Relaxed structures from a DFT study of one Ca atom on free-standing pristine monolayer 1H-TaS2

They can include metastable forms and reference structures, such as a clean host or a free molecule. Learned potentials proposed many of the starting structures, and made any amorphous part.

A slab (CaS32Ta16), relaxed in rev-vdW-DF2:
49
Lattice="13.3021 0 0 -6.6511 11.52 0 0 0 17" pbc="T T F"
S 4.998 0.95 6.132
S 8.292 0.955 6.146
S -0.006 3.843 6.142
S 6.648 3.839 6.098
S 3.315 3.857 6.146
S 9.968 3.858 6.146
S 4.966 6.716 6.146
S 8.325 6.712 6.132
S -3.325 9.597 6.14
S 3.318 9.599 6.142
S 1.651 0.964 6.204
S 11.636 0.96 6.189
S -1.675 6.721 6.171
S 1.659 6.719 6.16
S -0.009 9.606 6.171
S 6.64 9.605 6.203
Ta 3.381 1.934 7.689
Ta 9.943 1.937 7.689
Ta -0.014 1.963 7.716
Ta 6.636 1.966 7.697
Ta -1.653 4.773 7.718
Ta 1.649 4.784 7.716
Ta 5.031 4.772 7.696
Ta 8.264 4.787 7.697
Ta 6.664 7.621 7.688
Ta -3.355 7.699 7.718
Ta 0.006 7.674 7.721
Ta 3.33 7.696 7.716
Ta -4.943 10.531 7.715
Ta 4.942 10.547 7.716
Ta -1.696 10.572 7.718
Ta 1.689 10.561 7.718
S 1.719 0.997 9.275
S 5.005 0.969 9.277
S 8.287 0.973 9.262
S 11.572 0.996 9.29
S 6.647 3.84 9.299
S -0.004 3.852 9.311
S 3.335 3.853 9.261
S 9.95 3.853 9.262
S -1.679 6.718 9.271
S 1.666 6.716 9.28
S 4.98 6.701 9.261
S 8.313 6.697 9.276
S 6.645 9.529 9.274
S -3.317 9.593 9.313
S -0.008 9.611 9.271
S 3.311 9.593 9.311
Ca -6.647 11.515 10.902

A slab (CaS32Ta16), relaxed in rev-vdW-DF2:
49
Lattice="13.3021 0 0 -6.6511 11.52 0 0 0 17" pbc="T T F"
S 1.676 0.97 6.055
S 4.986 0.977 6.107
S 8.304 0.968 6.051
S 11.637 0.988 6.112
S -0.004 3.849 6.084
S 3.336 3.838 6.093
S 6.637 3.838 6.104
S 9.985 3.845 6.074
S -1.657 6.719 6.05
S 1.656 6.723 6.087
S 4.988 6.706 6.055
S 8.318 6.722 6.091
S -3.324 9.6 6.089
S 0.003 9.596 6.075
S 3.302 9.593 6.109
S 6.672 9.591 6.102
Ta 0.064 1.924 7.629
Ta 9.916 1.929 7.63
Ta -1.667 4.826 7.638
Ta 1.679 4.791 7.644
Ta 8.322 4.778 7.643
Ta 3.36 7.631 7.629
Ta 6.623 7.638 7.628
Ta -3.285 7.662 7.637
Ta -0.025 7.676 7.638
Ta -4.962 10.608 7.629
Ta -1.64 10.563 7.644
Ta 1.629 10.611 7.629
Ta 4.996 10.556 7.596
Ta 3.302 1.919 7.658
Ta 6.689 1.904 7.658
Ta 4.982 4.824 7.658
S 1.664 0.962 9.242
S 4.987 0.97 9.207
S 8.319 0.96 9.247
S 11.64 0.992 9.19
S -0.005 3.842 9.198
S 3.33 3.841 9.221
S 6.643 3.841 9.21
S 9.986 3.838 9.208
S -1.658 6.719 9.231
S 1.662 6.728 9.195
S 4.989 6.721 9.242
S 8.313 6.725 9.189
S -3.329 9.603 9.192
S 0.01 9.598 9.208
S 3.3 9.588 9.193
S 6.678 9.587 9.198
Ca 4.983 10.567 10.95

A slab (CaS32Ta16), relaxed in rev-vdW-DF2:
49
Lattice="13.3021 0 0 -6.6511 11.52 0 0 0 17" pbc="T T F"
S 1.657 1.025 6.112
S 4.998 1.007 6.056
S 8.307 1.014 6.108
S 11.626 1.004 6.052
S 0.004 3.885 6.07
S 3.318 3.889 6.079
S 6.657 3.878 6.09
S 9.958 3.878 6.101
S 8.31 6.745 6.055
S -1.663 6.759 6.091
S 1.665 6.755 6.051
S 4.978 6.76 6.086
S -3.309 9.631 6.098
S -0.002 9.639 6.086
S 3.325 9.634 6.071
S 6.624 9.632 6.105
Ta -0.064 1.974 7.628
Ta 3.384 1.968 7.628
Ta -1.655 4.812 7.642
Ta 4.998 4.825 7.643
Ta 1.655 4.859 7.637
Ta -3.356 7.681 7.626
Ta 0.037 7.702 7.636
Ta 3.297 7.716 7.637
Ta 6.679 7.674 7.627
Ta -4.985 10.591 7.595
Ta -1.641 10.643 7.627
Ta 1.683 10.596 7.643
Ta 4.951 10.645 7.628
Ta 10.012 1.947 7.657
Ta 6.623 1.963 7.657
Ta 8.304 4.859 7.657
S 1.66 1.03 9.187
S 4.985 1 9.237
S 8.308 1.008 9.203
S 11.641 0.997 9.243
S 0.005 3.877 9.21
S 3.317 3.881 9.201
S 6.652 3.881 9.221
S 9.965 3.881 9.21
S -1.668 6.763 9.186
S 1.664 6.756 9.229
S 4.984 6.765 9.193
S 8.311 6.759 9.237
S -3.302 9.626 9.197
S -0.008 9.642 9.192
S 3.332 9.637 9.209
S 6.622 9.626 9.193
Ca -4.997 10.609 10.949

A slab (CaS32Ta16), relaxed in rev-vdW-DF2:
49
Lattice="13.3021 0 0 -6.6511 11.52 0 0 0 17" pbc="T T F"
S 1.675 0.951 6.1
S 4.984 0.96 6.091
S 8.308 0.955 6.073
S 11.609 0.953 6.114
S 9.961 3.849 6.052
S -0.011 3.868 6.109
S 3.332 3.851 6.054
S 6.64 3.857 6.103
S -1.663 6.724 6.074
S 1.652 6.729 6.087
S 4.99 6.716 6.091
S 8.293 6.718 6.107
S -3.33 9.603 6.088
S -0.001 9.6 6.051
S 3.31 9.603 6.083
S 6.645 9.588 6.055
Ta 0.004 1.92 7.597
Ta 6.67 1.927 7.643
Ta 3.341 1.968 7.628
Ta 9.93 1.971 7.63
Ta -1.728 4.809 7.63
Ta 1.716 4.798 7.628
Ta -3.32 7.664 7.643
Ta -0.015 7.708 7.638
Ta 3.339 7.676 7.644
Ta -5.021 10.519 7.628
Ta -1.633 10.538 7.636
Ta 5.011 10.506 7.629
Ta 1.634 10.556 7.638
Ta 4.96 4.799 7.657
Ta 8.34 4.779 7.658
Ta 6.633 7.705 7.657
S 1.683 0.947 9.199
S 11.607 0.948 9.19
S 4.978 0.963 9.188
S 8.314 0.957 9.209
S 3.32 3.843 9.241
S 6.641 3.85 9.21
S 9.974 3.841 9.245
S -0.007 3.872 9.193
S -1.662 6.717 9.209
S 1.651 6.722 9.194
S 4.985 6.719 9.221
S 8.299 6.721 9.206
S -3.335 9.606 9.192
S -0.002 9.601 9.23
S 3.316 9.607 9.199
S 6.645 9.602 9.241
Ca -0.015 1.924 10.949

A slab (CaS32Ta16), relaxed in rev-vdW-DF2:
49
Lattice="13.3021 0 0 -6.6511 11.52 0 0 0 17" pbc="T T F"
S 3.29 4 5.623
S 4.942 0.863 5.836
S 9.827 3.802 5.81
S -1.796 6.946 5.794
S 1.576 6.884 5.793
S 6.611 3.893 5.879
S 4.99 6.915 5.947
S 8.2 1.021 5.969
S 8.22 6.882 5.968
S -0.095 9.691 5.978
S 11.543 0.964 6.057
S 3.308 9.697 6.058
S -3.568 9.814 6.309
S 6.707 9.865 6.398
Ta 3.494 2.163 7.128
Ta -2.001 5.037 7.186
S -0.135 3.624 7.32
Ta 1.761 5.029 7.272
Ta 4.95 4.889 7.383
Ta 8.215 4.927 7.441
Ta 9.902 1.869 7.508
Ta 6.524 2.004 7.487
Ta -0.087 7.728 7.454
Ta 3.243 7.714 7.495
Ta -3.41 7.699 7.587
Ta 6.626 7.716 7.641
Ta -1.682 10.547 7.638
Ta 1.557 10.645 7.56
Ta 4.819 10.727 7.732
S 1.396 1.143 7.825
Ta -5.016 10.269 8.363
S 3.261 3.926 8.873
S 6.558 3.928 9.01
S 9.928 3.909 8.958
S -1.653 6.601 9.021
S 1.537 6.666 9.004
S 4.731 1.08 9.07
S 8.155 1.064 9.086
S 4.878 6.719 9.059
S -0.013 9.561 9.123
S 3.166 9.568 9.131
S 8.262 6.688 9.151
S 11.351 0.976 9.381
S -3.061 9.371 9.372
S 6.305 9.494 9.434
Ta 2.415 1.635 9.944
Ca -0.93 3.36 10.044
S -4.864 11.192 10.815
S 1.352 3.049 11.377
